Relaxed structures from a DFT study of CCHCCHCO adsorbed on Ir(111)

They can include metastable forms and reference structures, such as a clean host or a free molecule. Learned potentials proposed many of the starting structures, and made any amorphous part.

A slab (C5H2Ir96O), relaxed in rev-vdW-DF2 with the first 64 atoms held:
104
Lattice="10.9144 0 0 -5.4572 9.4522 0 0 0 27.5" pbc="T T F"
Ir 1.364 0.788 6
Ir 4.093 0.788 6
Ir 6.822 0.788 6
Ir 9.55 0.788 6
Ir 0 3.151 6
Ir 2.729 3.151 6
Ir 5.457 3.151 6
Ir 8.186 3.151 6
Ir -1.364 5.514 6
Ir 1.364 5.514 6
Ir 4.093 5.514 6
Ir 6.822 5.514 6
Ir -2.729 7.877 6
Ir 0 7.877 6
Ir 2.729 7.877 6
Ir 5.457 7.877 6
Ir 0 0 8.228
Ir 2.729 0 8.228
Ir 5.457 0 8.228
Ir 8.186 0 8.228
Ir -1.364 2.363 8.228
Ir 1.364 2.363 8.228
Ir 4.093 2.363 8.228
Ir 6.822 2.363 8.228
Ir -2.729 4.726 8.228
Ir 0 4.726 8.228
Ir 2.729 4.726 8.228
Ir 5.457 4.726 8.228
Ir -4.093 7.089 8.228
Ir -1.364 7.089 8.228
Ir 1.364 7.089 8.228
Ir 4.093 7.089 8.228
Ir 0 1.575 10.456
Ir 2.729 1.575 10.456
Ir 5.457 1.575 10.456
Ir 8.186 1.575 10.456
Ir -1.364 3.938 10.456
Ir 1.364 3.938 10.456
Ir 4.093 3.938 10.456
Ir 6.822 3.938 10.456
Ir -2.729 6.301 10.456
Ir 0 6.301 10.456
Ir 2.729 6.301 10.456
Ir 5.457 6.301 10.456
Ir -4.093 8.665 10.456
Ir -1.364 8.665 10.456
Ir 1.364 8.665 10.456
Ir 4.093 8.665 10.456
Ir 1.364 0.788 12.684
Ir 4.093 0.788 12.684
Ir 6.822 0.788 12.684
Ir 9.55 0.788 12.684
Ir 0 3.151 12.684
Ir 2.729 3.151 12.684
Ir 5.457 3.151 12.684
Ir 8.186 3.151 12.684
Ir -1.364 5.514 12.684
Ir 1.364 5.514 12.684
Ir 4.093 5.514 12.684
Ir 6.822 5.514 12.684
Ir -2.729 7.877 12.684
Ir 0 7.877 12.684
Ir 2.729 7.877 12.684
Ir 5.457 7.877 12.684
Ir 0.009 0.006 14.901
Ir 2.718 0.005 14.912
Ir -1.353 2.357 14.904
Ir 1.371 2.355 14.929
Ir 4.079 2.357 14.892
Ir 6.817 2.356 14.9
Ir -2.723 4.717 14.895
Ir 0.015 4.723 14.897
Ir 2.745 4.733 14.918
Ir 5.45 4.714 14.88
Ir -1.359 7.087 14.907
Ir 1.39 7.085 14.909
Ir 4.099 7.086 14.881
Ir 6.815 7.083 14.899
Ir -0.007 9.446 14.899
Ir 2.739 9.447 14.906
Ir 5.45 1.562 17.079
Ir 8.162 1.597 17.068
Ir -1.347 3.939 17.075
Ir 4.102 3.883 17.072
Ir 6.826 3.916 17.083
Ir 1.383 3.985 17.087
Ir 5.561 6.215 17.127
Ir -2.689 6.261 17.082
Ir 0.034 6.297 17.084
Ir -4.029 8.573 17.136
Ir -1.354 8.651 17.09
Ir 1.335 8.682 17.075
Ir 4.047 8.743 17.106
Ir -0.01 1.634 17.165
Ir 2.72 1.551 17.234
Ir 2.745 6.297 17.244
C 4.279 7.079 18.362
C -5.169 9.042 18.744
C 0.511 0.969 19.175
C 1.937 1.461 19.154
C 4.597 8.249 19.167
H -0.091 1.372 20.003
H 3.961 8.576 19.997
O 2.53 1.914 20.1

A slab (C5H2Ir96O), relaxed in rev-vdW-DF2 with the first 64 atoms held:
104
Lattice="10.9144 0 0 -5.4572 9.4522 0 0 0 27.5" pbc="T T F"
Ir 1.364 0.788 6
Ir 4.093 0.788 6
Ir 6.822 0.788 6
Ir 9.55 0.788 6
Ir 0 3.151 6
Ir 2.729 3.151 6
Ir 5.457 3.151 6
Ir 8.186 3.151 6
Ir -1.364 5.514 6
Ir 1.364 5.514 6
Ir 4.093 5.514 6
Ir 6.822 5.514 6
Ir -2.729 7.877 6
Ir 0 7.877 6
Ir 2.729 7.877 6
Ir 5.457 7.877 6
Ir 0 0 8.228
Ir 2.729 0 8.228
Ir 5.457 0 8.228
Ir 8.186 0 8.228
Ir -1.364 2.363 8.228
Ir 1.364 2.363 8.228
Ir 4.093 2.363 8.228
Ir 6.822 2.363 8.228
Ir -2.729 4.726 8.228
Ir 0 4.726 8.228
Ir 2.729 4.726 8.228
Ir 5.457 4.726 8.228
Ir -4.093 7.089 8.228
Ir -1.364 7.089 8.228
Ir 1.364 7.089 8.228
Ir 4.093 7.089 8.228
Ir 0 1.575 10.456
Ir 2.729 1.575 10.456
Ir 5.457 1.575 10.456
Ir 8.186 1.575 10.456
Ir -1.364 3.938 10.456
Ir 1.364 3.938 10.456
Ir 4.093 3.938 10.456
Ir 6.822 3.938 10.456
Ir -2.729 6.301 10.456
Ir 0 6.301 10.456
Ir 2.729 6.301 10.456
Ir 5.457 6.301 10.456
Ir -4.093 8.665 10.456
Ir -1.364 8.665 10.456
Ir 1.364 8.665 10.456
Ir 4.093 8.665 10.456
Ir 1.364 0.788 12.684
Ir 4.093 0.788 12.684
Ir 6.822 0.788 12.684
Ir 9.55 0.788 12.684
Ir 0 3.151 12.684
Ir 2.729 3.151 12.684
Ir 5.457 3.151 12.684
Ir 8.186 3.151 12.684
Ir -1.364 5.514 12.684
Ir 1.364 5.514 12.684
Ir 4.093 5.514 12.684
Ir 6.822 5.514 12.684
Ir -2.729 7.877 12.684
Ir 0 7.877 12.684
Ir 2.729 7.877 12.684
Ir 5.457 7.877 12.684
Ir 1.377 2.356 14.922
Ir 4.088 2.368 14.915
Ir 6.813 2.357 14.896
Ir 9.553 2.353 14.888
Ir 0.006 4.718 14.898
Ir 2.735 4.731 14.904
Ir 5.448 4.72 14.884
Ir 8.18 4.722 14.896
Ir -1.361 7.087 14.91
Ir 1.369 7.094 14.89
Ir 4.083 7.08 14.896
Ir 6.817 7.087 14.899
Ir -5.452 9.442 14.9
Ir -0.005 9.444 14.915
Ir 2.734 9.443 14.878
Ir 2.747 0.011 14.959
Ir -0.035 1.536 17.075
Ir 8.19 1.549 17.069
Ir 5.477 1.61 17.08
Ir -1.416 3.893 17.062
Ir 1.295 3.89 17.112
Ir 6.794 3.933 17.079
Ir -0.074 6.209 17.111
Ir -2.789 6.271 17.078
Ir 5.434 6.291 17.077
Ir -4.087 8.636 17.09
Ir 4.091 8.65 17.067
Ir 2.757 1.5 17.171
Ir 4.079 3.958 17.192
Ir 2.744 6.34 17.163
Ir 1.385 8.724 17.15
Ir -1.353 8.636 17.299
C 0.17 7.84 18.435
C 2.826 3.534 18.768
C 1.624 5.817 18.777
O 2.857 2.306 19.194
C 1.757 4.429 19.218
C 0.463 6.622 19.179
H 1.096 4.035 20.001
H -0.194 6.279 19.987

A slab (C5H2Ir96O), relaxed in rev-vdW-DF2 with the first 64 atoms held:
104
Lattice="10.9144 0 0 -5.4572 9.4522 0 0 0 27.5" pbc="T T F"
Ir 1.364 0.788 6
Ir 4.093 0.788 6
Ir 6.822 0.788 6
Ir 9.55 0.788 6
Ir 0 3.151 6
Ir 2.729 3.151 6
Ir 5.457 3.151 6
Ir 8.186 3.151 6
Ir -1.364 5.514 6
Ir 1.364 5.514 6
Ir 4.093 5.514 6
Ir 6.822 5.514 6
Ir -2.729 7.877 6
Ir 0 7.877 6
Ir 2.729 7.877 6
Ir 5.457 7.877 6
Ir 0 0 8.228
Ir 2.729 0 8.228
Ir 5.457 0 8.228
Ir 8.186 0 8.228
Ir -1.364 2.363 8.228
Ir 1.364 2.363 8.228
Ir 4.093 2.363 8.228
Ir 6.822 2.363 8.228
Ir -2.729 4.726 8.228
Ir 0 4.726 8.228
Ir 2.729 4.726 8.228
Ir 5.457 4.726 8.228
Ir -4.093 7.089 8.228
Ir -1.364 7.089 8.228
Ir 1.364 7.089 8.228
Ir 4.093 7.089 8.228
Ir 0 1.575 10.456
Ir 2.729 1.575 10.456
Ir 5.457 1.575 10.456
Ir 8.186 1.575 10.456
Ir -1.364 3.938 10.456
Ir 1.364 3.938 10.456
Ir 4.093 3.938 10.456
Ir 6.822 3.938 10.456
Ir -2.729 6.301 10.456
Ir 0 6.301 10.456
Ir 2.729 6.301 10.456
Ir 5.457 6.301 10.456
Ir -4.093 8.665 10.456
Ir -1.364 8.665 10.456
Ir 1.364 8.665 10.456
Ir 4.093 8.665 10.456
Ir 1.364 0.788 12.684
Ir 4.093 0.788 12.684
Ir 6.822 0.788 12.684
Ir 9.55 0.788 12.684
Ir 0 3.151 12.684
Ir 2.729 3.151 12.684
Ir 5.457 3.151 12.684
Ir 8.186 3.151 12.684
Ir -1.364 5.514 12.684
Ir 1.364 5.514 12.684
Ir 4.093 5.514 12.684
Ir 6.822 5.514 12.684
Ir -2.729 7.877 12.684
Ir 0 7.877 12.684
Ir 2.729 7.877 12.684
Ir 5.457 7.877 12.684
Ir 2.736 -0.001 14.882
Ir 5.458 0.013 14.875
Ir 8.187 0.008 14.897
Ir 1.384 2.343 14.911
Ir -1.358 2.369 14.896
Ir 4.091 2.356 14.945
Ir 6.817 2.38 14.894
Ir -2.732 4.736 14.902
Ir 0.012 4.72 14.91
Ir 2.755 4.698 14.932
Ir 5.463 4.723 14.901
Ir -4.087 7.083 14.891
Ir -1.366 7.093 14.901
Ir 1.373 7.083 14.889
Ir 4.104 7.077 14.902
Ir -5.446 9.448 14.903
Ir -0.028 1.589 17.075
Ir 5.518 1.566 17.067
Ir 8.193 1.589 17.08
Ir -1.345 3.934 17.09
Ir 1.376 3.906 17.09
Ir 0.047 6.285 17.084
Ir 2.717 6.304 17.069
Ir 5.392 6.324 17.123
Ir -1.243 8.609 17.129
Ir -4.181 8.666 17.107
Ir 1.384 8.664 17.081
Ir 4.058 8.676 17.061
Ir 4.075 3.885 17.174
Ir 6.874 3.943 17.183
Ir -2.627 6.277 17.156
Ir 2.739 1.539 17.253
C -2.627 9.271 18.375
C 5.89 4.856 18.743
C -3.618 7.01 18.771
O 4.832 4.214 19.162
C 6.151 6.216 19.213
C -3.491 8.412 19.174
H 5.488 6.598 20
H -4.097 8.812 19.995

A slab (C5H2Ir96O), relaxed in rev-vdW-DF2 with the first 64 atoms held:
104
Lattice="10.9144 0 0 -5.4572 9.4522 0 0 0 27.5" pbc="T T F"
Ir 1.364 0.788 6
Ir 4.093 0.788 6
Ir 6.822 0.788 6
Ir 9.55 0.788 6
Ir 0 3.151 6
Ir 2.729 3.151 6
Ir 5.457 3.151 6
Ir 8.186 3.151 6
Ir -1.364 5.514 6
Ir 1.364 5.514 6
Ir 4.093 5.514 6
Ir 6.822 5.514 6
Ir -2.729 7.877 6
Ir 0 7.877 6
Ir 2.729 7.877 6
Ir 5.457 7.877 6
Ir 0 0 8.228
Ir 2.729 0 8.228
Ir 5.457 0 8.228
Ir 8.186 0 8.228
Ir -1.364 2.363 8.228
Ir 1.364 2.363 8.228
Ir 4.093 2.363 8.228
Ir 6.822 2.363 8.228
Ir -2.729 4.726 8.228
Ir 0 4.726 8.228
Ir 2.729 4.726 8.228
Ir 5.457 4.726 8.228
Ir -4.093 7.089 8.228
Ir -1.364 7.089 8.228
Ir 1.364 7.089 8.228
Ir 4.093 7.089 8.228
Ir 0 1.575 10.456
Ir 2.729 1.575 10.456
Ir 5.457 1.575 10.456
Ir 8.186 1.575 10.456
Ir -1.364 3.938 10.456
Ir 1.364 3.938 10.456
Ir 4.093 3.938 10.456
Ir 6.822 3.938 10.456
Ir -2.729 6.301 10.456
Ir 0 6.301 10.456
Ir 2.729 6.301 10.456
Ir 5.457 6.301 10.456
Ir -4.093 8.665 10.456
Ir -1.364 8.665 10.456
Ir 1.364 8.665 10.456
Ir 4.093 8.665 10.456
Ir 1.364 0.788 12.684
Ir 4.093 0.788 12.684
Ir 6.822 0.788 12.684
Ir 9.55 0.788 12.684
Ir 0 3.151 12.684
Ir 2.729 3.151 12.684
Ir 5.457 3.151 12.684
Ir 8.186 3.151 12.684
Ir -1.364 5.514 12.684
Ir 1.364 5.514 12.684
Ir 4.093 5.514 12.684
Ir 6.822 5.514 12.684
Ir -2.729 7.877 12.684
Ir 0 7.877 12.684
Ir 2.729 7.877 12.684
Ir 5.457 7.877 12.684
Ir 2.733 0.017 14.912
Ir -1.35 2.347 14.897
Ir 1.376 2.359 14.91
Ir 4.104 2.366 14.908
Ir 6.832 2.359 14.902
Ir -2.721 4.731 14.893
Ir 0.002 4.728 14.874
Ir 2.727 4.723 14.89
Ir 5.467 4.737 14.911
Ir -1.358 7.094 14.901
Ir 1.373 7.082 14.894
Ir 4.09 7.086 14.929
Ir 6.814 7.086 14.915
Ir 0.012 9.446 14.905
Ir 2.741 9.436 14.891
Ir 5.459 9.434 14.914
Ir -0.03 1.533 17.084
Ir 5.528 1.524 17.084
Ir 8.22 1.54 17.078
Ir -1.336 3.926 17.072
Ir 1.301 3.903 17.15
Ir 4.234 3.897 17.115
Ir 6.905 3.903 17.073
Ir -2.689 6.295 17.08
Ir 0.01 6.283 17.066
Ir 2.68 6.264 17.141
Ir 1.39 8.63 17.075
Ir -4.033 8.687 17.079
Ir -1.343 8.67 17.081
Ir 5.551 6.281 17.166
Ir 4.122 8.618 17.25
Ir 2.754 1.564 17.27
C 2.678 3.279 18.415
C 3.682 5.535 18.748
C 3.578 4.136 19.17
C 4.751 6.426 19.189
C 4.454 7.906 19.163
H 4.19 3.753 19.994
H 5.401 6.114 20.02
O 4.537 8.644 20.111
